Relaxed structures: Fm-3m CaTe(100) on F-43m YNiSb(100)

2 cells of CaTe(100) on 2 of YNiSb(100), with [010] along [001]; the film is strained by −0.8% and −0.8% in the plane and +0.5% along its normal. The learned potential PET-MAD placed the film on the substrate, for up to three pairs of terminations. DFT then relaxed up to 6 Å on each side of the interface, with the rest of the substrate held and the rest of the film rigid, and the same atoms of each slab alone.

The interface (12 Ca, 14 Ni, 14 Sb, 12 Te and 14 Y atoms), relaxed in r2SCAN+rVV10:
66
Lattice="4.4633 4.4633 0 -4.4633 4.4633 0 0 0 53.76" pbc="T T F"
Ni -2.23 4.466 7.28
Sb -2.235 2.242 8.416
Sb -2.234 6.688 8.414
Y 0.083 4.466 8.462
Y 4.376 4.467 8.462
Ni 0 2.235 10.032
Ni 0 6.698 10.032
Y -2.234 2.239 11.594
Sb 0.006 4.463 11.596
Sb 4.453 4.464 11.597
Y -2.232 6.688 11.594
Ni -2.232 4.463 13.161
Ni 2.232 4.463 13.161
Y 0 0 14.739
Sb -2.232 2.232 14.739
Sb 2.232 2.232 14.739
Y 0 4.463 14.739
Ni 0 2.232 16.317
Ni 0 6.695 16.317
Sb 0 0 17.895
Y -2.232 2.232 17.895
Y 2.232 2.232 17.895
Sb 0 4.463 17.895
Ni -2.232 4.463 19.473
Ni 2.232 4.463 19.473
Y 0 0 21.051
Sb -2.232 2.232 21.051
Sb 2.232 2.232 21.051
Y 0 4.463 21.051
Ni 0 2.232 22.629
Ni 0 6.695 22.629
Y -2.223 2.231 24.195
Y 2.223 2.231 24.195
Sb 0 4.474 24.214
Sb 0 8.914 24.214
Ni -2.231 4.462 25.776
Ni 2.232 4.462 25.776
Sb -2.14 2.23 27.323
Sb 2.14 2.23 27.323
Y 0 4.593 27.389
Y 0 8.794 27.389
Ni 0 2.23 28.804
Te 0.001 0.137 30.504
Te 0.001 4.322 30.505
Ca -2.088 6.693 30.51
Ca 2.09 6.693 30.51
Ca 0.002 0.032 33.694
Ca 0.002 4.426 33.694
Te -2.197 6.692 33.687
Te 2.2 6.692 33.687
Te 0.002 4.46 36.865
Ca -2.23 6.692 36.865
Ca 2.233 6.692 36.865
Te 0.002 8.924 36.865
Ca 0.002 4.46 40.061
Te -2.23 6.692 40.061
Te 2.233 6.692 40.061
Ca 0.002 8.924 40.061
Te -4.459 4.462 43.22
Te 0.005 4.462 43.22
Ca -2.224 2.231 43.274
Ca -2.224 6.695 43.274
Ca -4.457 4.46 46.319
Ca 0.006 4.46 46.319
Te -2.227 2.228 46.488
Te -2.227 6.692 46.488

The strained slab of Fm-3m CaTe(100) alone (12 Ca and 12 Te atoms), relaxed in r2SCAN+rVV10:
24
Lattice="4.4633 4.4633 0 -4.4633 4.4633 0 0 0 30.24" pbc="T T F"
Te 0.002 4.458 7.095
Te 0.002 8.921 7.096
Ca -2.229 6.689 7.267
Ca 2.235 6.689 7.268
Ca -4.459 4.458 10.305
Ca 0.004 4.459 10.306
Te -2.229 6.691 10.365
Te 2.235 6.69 10.363
Te 0.002 4.459 13.523
Ca -2.229 6.691 13.523
Ca 2.234 6.691 13.523
Te 0.002 8.922 13.523
Ca 0.002 4.459 16.718
Te -2.229 6.691 16.718
Te 2.234 6.691 16.718
Ca 0.002 8.922 16.718
Ca -2.223 2.23 19.931
Te -4.458 4.461 19.877
Te 0.005 4.461 19.877
Ca -2.223 6.693 19.931
Ca -4.456 4.459 22.976
Ca 0.007 4.459 22.976
Te -2.226 2.227 23.145
Te -2.226 6.691 23.145
